Relaxed structures: P63/mmc InGaO3(11-20) on I-42d AgGaSe2(101)

1 cell of InGaO3(11-20) on 2 of AgGaSe2(101), with [1-100] along [010]; the film is strained by +4.0% and +3.8% in the plane and −3.0% along its normal. The learned potential PET-MAD placed the film on the substrate, for up to three pairs of terminations. DFT then relaxed up to 6 Å on each side of the interface, with the rest of the substrate held and the rest of the film rigid, and the same atoms of each slab alone.

The interface (20 Ag, 42 Ga, 22 In, 66 O and 40 Se atoms), relaxed in r2SCAN+rVV10:
190
Lattice="5.9815 0 0 0 12.4817 0 0 0 56" pbc="T T F"
Se 3.884 0.16 6.636
Se 0.893 6.401 6.636
Ag 2.8 4.954 7.182
Ag 5.791 11.195 7.182
Ag 5.674 1.465 7.969
Ag 2.684 7.706 7.969
Se 4.622 3.883 8.462
Se 1.631 10.124 8.462
Ga 0.081 5.856 8.797
Ga 3.072 12.097 8.797
Se 1.711 1.488 9.571
Se 4.702 7.729 9.571
Ga 2.996 3.444 10.212
Ga 0.005 9.684 10.212
Se 1.492 5.259 10.696
Se 4.483 11.5 10.696
Ag 0 1.016 11.517
Ag 2.991 7.256 11.517
Se 4.302 2.934 12.174
Se 1.311 9.175 12.174
Ag 0 4.853 12.83
Ag 2.991 11.094 12.83
Se 1.495 0.619 13.648
Se 4.486 6.859 13.648
Ga 2.991 2.449 14.142
Ga 0 8.69 14.142
Se 1.679 4.367 14.799
Se 4.67 10.608 14.799
Ga 0 0.045 15.455
Ga 2.991 6.286 15.455
Se 4.486 1.875 15.949
Se 1.495 8.116 15.949
Ag 0 3.882 16.767
Ag 2.991 10.123 16.767
Se 4.302 5.801 17.424
Se 1.311 12.041 17.424
Ag 2.991 1.478 18.08
Ag 0 7.719 18.08
Se 1.495 3.485 18.897
Se 4.486 9.726 18.897
Ga 2.991 5.315 19.392
Ga 0 11.556 19.392
Se 4.67 0.993 20.048
Se 1.679 7.234 20.048
Ga 0 2.912 20.705
Ga 2.991 9.152 20.705
Se 4.486 4.742 21.199
Se 1.495 10.983 21.199
Ag 2.991 0.508 22.017
Ag 0 6.749 22.017
Se 1.311 2.426 22.673
Se 4.302 8.667 22.673
Ag 2.991 4.345 23.33
Ag 0 10.586 23.33
Se 4.486 0.111 24.147
Se 1.495 6.352 24.147
Ga 0 1.941 24.642
Ga 2.991 8.182 24.642
Se 4.67 3.86 25.298
Se 1.679 10.1 25.298
Ga 0 5.778 25.955
Ga 2.991 12.019 25.955
Se 1.495 1.368 26.449
Se 4.486 7.609 26.449
Ag 5.872 9.725 27.218
Ag 3.204 3.251 27.461
Se 1.287 5.137 27.897
Se 4.298 11.682 27.895
Ag 2.951 7.048 28.494
Ag 0.34 0.824 28.747
Se 1.541 9.15 29.199
Se 4.699 2.768 29.618
Ga 2.963 11.023 29.791
Ga 0.046 4.77 29.934
Se 4.501 6.543 30.575
Se 1.79 0.364 30.917
Ga 5.968 8.445 30.94
Se 4.863 10.61 31.195
Ga 2.988 2.42 31.302
Se 1.753 4.419 31.604
O 0.815 7.747 32.349
O 3.525 2.236 33.114
In 3.835 5.761 33.209
O 1.863 10.62 33.325
In 3.693 11.751 33.271
O 5.505 0.518 33.444
O 5.354 4.211 33.401
Ga 1.763 8.801 33.446
Ga 5.424 2.359 33.487
O 3.411 7.978 33.586
O 2.685 4.551 34.67
O 2.628 0.314 34.844
Ga 2.64 2.263 34.788
O 4.694 10.547 34.79
In 0.677 11.678 34.77
O 0.776 2.495 34.924
In 0.66 5.137 34.881
O 4.941 6.459 34.931
Ga 4.704 8.481 34.868
O 0.629 8.614 34.967
O 5.646 0.304 36.449
O 3.708 2.365 36.37
In 3.693 5.448 36.444
O 1.722 6.489 36.425
In 3.683 11.63 36.449
Ga 5.683 2.282 36.512
Ga 1.699 8.522 36.489
O 3.64 8.535 36.48
O 1.73 10.603 36.454
O 5.614 4.274 36.56
O 2.704 0.284 38.058
O 0.795 2.314 38.057
Ga 2.743 2.315 38.057
O 2.702 4.346 38.057
In 0.721 5.434 38.055
O 4.725 6.523 38.054
O 0.65 8.555 38.059
Ga 4.686 8.554 38.059
O 4.723 10.586 38.062
In 0.724 11.678 38.06
O 5.695 0.284 39.67
O 3.786 2.314 39.668
Ga 5.733 2.315 39.668
O 5.692 4.346 39.669
In 3.712 5.434 39.667
O 1.734 6.523 39.665
Ga 1.695 8.554 39.67
O 3.641 8.555 39.67
O 1.732 10.586 39.673
In 3.715 11.678 39.671
O 2.704 0.284 41.281
O 0.795 2.314 41.279
Ga 2.743 2.315 41.279
O 2.702 4.346 41.28
In 0.721 5.434 41.278
O 4.725 6.523 41.276
O 0.65 8.555 41.282
Ga 4.686 8.554 41.281
O 4.723 10.586 41.284
In 0.724 11.678 41.282
O 5.695 0.284 42.892
O 3.786 2.314 42.891
Ga 5.733 2.315 42.891
O 5.692 4.346 42.891
In 3.712 5.434 42.889
O 1.734 6.523 42.887
Ga 1.695 8.554 42.892
O 3.641 8.555 42.893
O 1.732 10.586 42.895
In 3.715 11.678 42.893
O 2.704 0.284 44.503
O 0.795 2.314 44.502
Ga 2.743 2.315 44.502
O 2.702 4.346 44.502
In 0.721 5.434 44.5
O 4.725 6.523 44.499
O 0.65 8.555 44.504
Ga 4.686 8.554 44.504
O 4.723 10.586 44.507
In 0.724 11.678 44.505
O 5.692 0.303 46.086
O 3.724 2.258 46.135
Ga 5.685 2.325 46.07
O 5.651 4.336 46.122
In 3.697 5.48 46.074
O 1.737 6.541 46.083
O 3.703 8.498 46.136
Ga 1.743 8.565 46.071
O 1.777 10.578 46.125
In 3.731 11.721 46.078
O 2.543 4.33 47.55
O 4.888 10.57 47.551
O 0.677 2.219 47.713
Ga 2.598 2.268 47.723
O 0.769 8.464 47.714
Ga 4.831 8.506 47.723
O 2.653 0.238 47.782
In 0.729 5.471 47.828
O 4.775 6.477 47.78
In 0.717 11.715 47.831
Ga 5.329 2.258 49.088
In 3.714 5.079 49.15
Ga 2.1 8.498 49.088
In 3.714 11.317 49.151
O 5.335 0.318 49.277
O 3.529 2.631 49.276
O 5.627 4.201 49.344
O 2.096 6.56 49.275
O 3.901 8.874 49.276
O 1.8 10.442 49.35

The strained slab of P63/mmc InGaO3(11-20) alone (22 Ga, 22 In and 66 O atoms), relaxed in r2SCAN+rVV10:
110
Lattice="5.9815 0 0 0 12.4817 0 0 0 30.24" pbc="T T F"
O 5.341 0.327 7.121
O 3.526 2.606 7.126
O 5.611 4.201 7.071
O 2.082 6.569 7.12
O 3.897 8.849 7.128
O 1.811 10.442 7.072
Ga 5.322 2.263 7.319
In 3.709 5.102 7.252
Ga 2.1 8.505 7.32
In 3.714 11.342 7.255
O 2.654 0.239 8.625
In 0.724 5.478 8.574
O 4.769 6.48 8.623
In 0.717 11.719 8.576
O 0.677 2.216 8.685
Ga 2.595 2.269 8.678
O 0.764 8.459 8.687
Ga 4.828 8.511 8.679
O 2.541 4.329 8.837
O 4.882 10.57 8.84
O 5.687 0.304 10.317
O 3.723 2.261 10.264
Ga 5.686 2.322 10.328
O 5.652 4.328 10.275
In 3.695 5.474 10.323
O 1.735 6.545 10.313
O 3.701 8.502 10.265
Ga 1.738 8.564 10.33
O 1.77 10.569 10.278
In 3.727 11.713 10.327
O 2.703 0.282 11.897
O 0.793 2.312 11.896
Ga 2.741 2.313 11.896
O 2.7 4.344 11.896
In 0.72 5.432 11.894
O 4.723 6.521 11.893
O 0.649 8.552 11.898
Ga 4.684 8.552 11.898
O 4.721 10.584 11.901
In 0.722 11.676 11.899
O 5.693 0.282 13.509
O 3.784 2.312 13.507
Ga 5.731 2.313 13.507
O 5.691 4.344 13.508
In 3.71 5.432 13.506
O 1.732 6.521 13.504
Ga 1.693 8.552 13.509
O 3.639 8.552 13.509
O 1.73 10.584 13.512
In 3.713 11.676 13.51
O 2.703 0.282 15.12
O 0.793 2.312 15.118
Ga 2.741 2.313 15.119
O 2.7 4.344 15.119
In 0.72 5.432 15.117
O 4.723 6.521 15.115
O 0.649 8.552 15.121
Ga 4.684 8.552 15.12
O 4.721 10.584 15.123
In 0.722 11.676 15.121
O 5.693 0.282 16.731
O 3.784 2.312 16.73
Ga 5.731 2.313 16.73
O 5.691 4.344 16.73
In 3.71 5.432 16.728
O 1.732 6.521 16.726
Ga 1.693 8.552 16.732
O 3.639 8.552 16.732
O 1.73 10.584 16.734
In 3.713 11.676 16.732
O 2.703 0.282 18.342
O 0.793 2.312 18.341
Ga 2.741 2.313 18.341
O 2.7 4.344 18.341
In 0.72 5.432 18.339
O 4.723 6.521 18.338
O 0.649 8.552 18.343
Ga 4.684 8.552 18.343
O 4.721 10.584 18.346
In 0.722 11.676 18.344
O 5.69 0.301 19.925
Ga 5.683 2.323 19.909
In 3.695 5.478 19.913
O 1.735 6.539 19.922
Ga 1.741 8.562 19.91
In 3.729 11.719 19.917
O 3.722 2.256 19.974
O 5.649 4.334 19.961
O 3.701 8.496 19.975
O 1.775 10.576 19.964
O 2.541 4.328 21.389
O 4.886 10.568 21.39
O 2.651 0.236 21.621
O 0.675 2.217 21.552
Ga 2.597 2.266 21.562
O 4.773 6.475 21.619
O 0.767 8.462 21.552
Ga 4.83 8.504 21.562
In 0.727 5.469 21.667
In 0.716 11.713 21.67
Ga 5.327 2.256 22.927
Ga 2.098 8.496 22.927
In 3.712 5.077 22.989
In 3.712 11.315 22.99
O 5.333 0.316 23.116
O 3.527 2.629 23.115
O 2.094 6.558 23.114
O 3.899 8.872 23.114
O 5.625 4.199 23.183
O 1.798 10.44 23.189

The interface (20 Ag, 42 Ga, 22 In, 66 O and 40 Se atoms), relaxed in r2SCAN+rVV10:
190
Lattice="5.9815 0 0 0 12.4817 0 0 0 56" pbc="T T F"
Se 4.583 3.966 6.66
Se 1.592 10.207 6.66
Se 1.618 1.597 7.48
Se 4.609 7.838 7.48
Ga 5.629 5.726 7.75
Ga 2.638 11.967 7.75
Ga 2.992 3.384 8.335
Ga 0.001 9.625 8.335
Se 1.634 5.357 8.964
Se 4.625 11.598 8.964
Ag 0.161 1.218 9.636
Ag 3.152 7.459 9.636
Se 4.273 2.935 10.355
Se 1.282 9.176 10.355
Ag 0 4.845 10.975
Ag 2.991 11.086 10.975
Se 1.495 0.619 11.83
Se 4.486 6.859 11.83
Ga 2.991 2.449 12.325
Ga 0 8.69 12.325
Se 1.679 4.367 12.981
Se 4.67 10.608 12.981
Ga 0 0.045 13.637
Ga 2.991 6.286 13.637
Se 4.486 1.875 14.132
Se 1.495 8.116 14.132
Ag 0 3.882 14.95
Ag 2.991 10.123 14.95
Se 4.302 5.801 15.606
Se 1.311 12.041 15.606
Ag 2.991 1.478 16.262
Ag 0 7.719 16.262
Se 1.495 3.485 17.08
Se 4.486 9.726 17.08
Ga 2.991 5.315 17.575
Ga 0 11.556 17.575
Se 4.67 0.993 18.231
Se 1.679 7.234 18.231
Ga 0 2.912 18.887
Ga 2.991 9.152 18.887
Se 4.486 4.742 19.382
Se 1.495 10.983 19.382
Ag 2.991 0.508 20.2
Ag 0 6.749 20.2
Se 1.311 2.426 20.856
Se 4.302 8.667 20.856
Ag 2.991 4.345 21.512
Ag 0 10.586 21.512
Se 4.486 0.111 22.33
Se 1.495 6.352 22.33
Ga 0 1.941 22.825
Ga 2.991 8.182 22.825
Se 4.67 3.86 23.481
Se 1.679 10.1 23.481
Ga 0 5.778 24.137
Ga 2.991 12.019 24.137
Se 1.495 1.368 24.632
Se 4.486 7.609 24.632
Ag 2.991 3.374 25.45
Ag 0 9.615 25.45
Se 1.311 5.293 26.106
Se 4.302 11.534 26.106
Ag 3.031 7.184 26.786
Ag 0.293 0.744 26.933
Se 4.603 2.768 27.487
Se 1.521 9.198 27.541
Ga 5.952 4.693 28.005
Ga 3.036 11.009 28.096
Se 4.632 6.574 28.794
Se 1.766 0.346 29.106
Ga 3.039 2.424 29.295
Ga 0.102 8.427 29.353
Se 1.814 4.453 29.494
Se 4.7 10.45 29.823
Se 1.655 7.505 30.918
Ag 4.1 6.048 31.289
Se 4.203 2.54 31.442
Ag 0.278 3.998 31.415
Ag 3.661 12.35 31.362
Ag 2.765 9.72 31.494
O 2.561 0.662 33.136
O 2.911 5.376 33.149
In 0.916 6.461 33.214
O 4.993 7.61 33.165
O 4.898 11.316 33.195
Ga 2.894 3.482 33.268
O 1.008 9.76 33.338
O 1.103 3.214 33.383
Ga 5.125 9.445 33.436
In 0.854 12.103 33.43
O 5.849 5.33 34.703
In 3.821 0.061 34.776
O 5.798 1.078 34.773
Ga 5.912 3.094 34.783
O 3.974 3.176 34.797
In 3.916 6.444 34.757
O 1.926 7.471 34.818
Ga 1.952 9.444 34.931
O 3.881 9.405 34.894
O 1.988 11.387 35.14
O 2.848 1.23 36.422
O 0.902 3.21 36.423
Ga 2.893 3.218 36.416
O 2.852 5.226 36.372
In 0.874 6.309 36.424
O 4.884 7.409 36.45
O 4.887 11.479 36.446
In 0.866 0.134 36.486
O 0.791 9.381 36.477
Ga 4.863 9.471 36.5
In 3.853 0.091 38.045
O 5.834 1.179 38.044
O 3.925 3.209 38.043
Ga 5.872 3.209 38.043
O 5.831 5.241 38.043
In 3.851 6.329 38.041
O 1.873 7.418 38.039
Ga 1.833 9.449 38.045
O 3.78 9.449 38.045
O 1.871 11.481 38.047
In 0.863 0.091 39.657
O 2.843 1.179 39.655
O 0.934 3.209 39.654
Ga 2.881 3.209 39.654
O 2.84 5.241 39.654
In 0.86 6.329 39.652
O 4.864 7.418 39.651
O 0.789 9.449 39.656
Ga 4.824 9.449 39.656
O 4.861 11.481 39.659
In 3.853 0.091 41.268
O 5.834 1.179 41.266
O 3.925 3.209 41.265
Ga 5.872 3.209 41.265
O 5.831 5.241 41.266
In 3.851 6.329 41.263
O 1.873 7.418 41.262
Ga 1.833 9.449 41.267
O 3.78 9.449 41.267
O 1.871 11.481 41.27
In 0.863 0.091 42.879
O 2.843 1.179 42.878
O 0.934 3.209 42.876
Ga 2.881 3.209 42.876
O 2.84 5.241 42.877
In 0.86 6.329 42.875
O 4.864 7.418 42.873
O 0.789 9.449 42.878
Ga 4.824 9.449 42.878
O 4.861 11.481 42.881
In 3.853 0.091 44.49
O 5.834 1.179 44.489
O 3.925 3.209 44.487
Ga 5.872 3.209 44.488
O 5.831 5.241 44.488
In 3.851 6.329 44.486
O 1.873 7.418 44.484
Ga 1.833 9.449 44.489
O 3.78 9.449 44.49
O 1.871 11.481 44.492
In 0.878 0.134 46.064
O 2.84 1.198 46.072
O 0.872 3.153 46.121
Ga 2.833 3.22 46.056
O 2.799 5.231 46.108
In 0.845 6.375 46.06
O 4.867 7.436 46.069
O 0.851 9.393 46.122
Ga 4.873 9.459 46.057
O 4.907 11.473 46.11
O 5.673 5.225 47.535
O 2.036 11.465 47.537
O 3.807 3.114 47.698
Ga 5.728 3.163 47.709
Ga 1.979 9.401 47.708
O 3.899 9.359 47.699
In 3.847 0.128 47.817
O 5.783 1.133 47.768
In 3.858 6.365 47.814
O 1.923 7.372 47.766
Ga 2.477 3.152 49.074
In 0.862 5.974 49.135
Ga 5.23 9.393 49.074
In 0.862 12.212 49.136
O 2.483 1.213 49.262
O 0.677 3.526 49.262
O 2.775 5.095 49.33
O 5.225 7.455 49.261
O 1.049 9.769 49.261
O 4.929 11.337 49.336
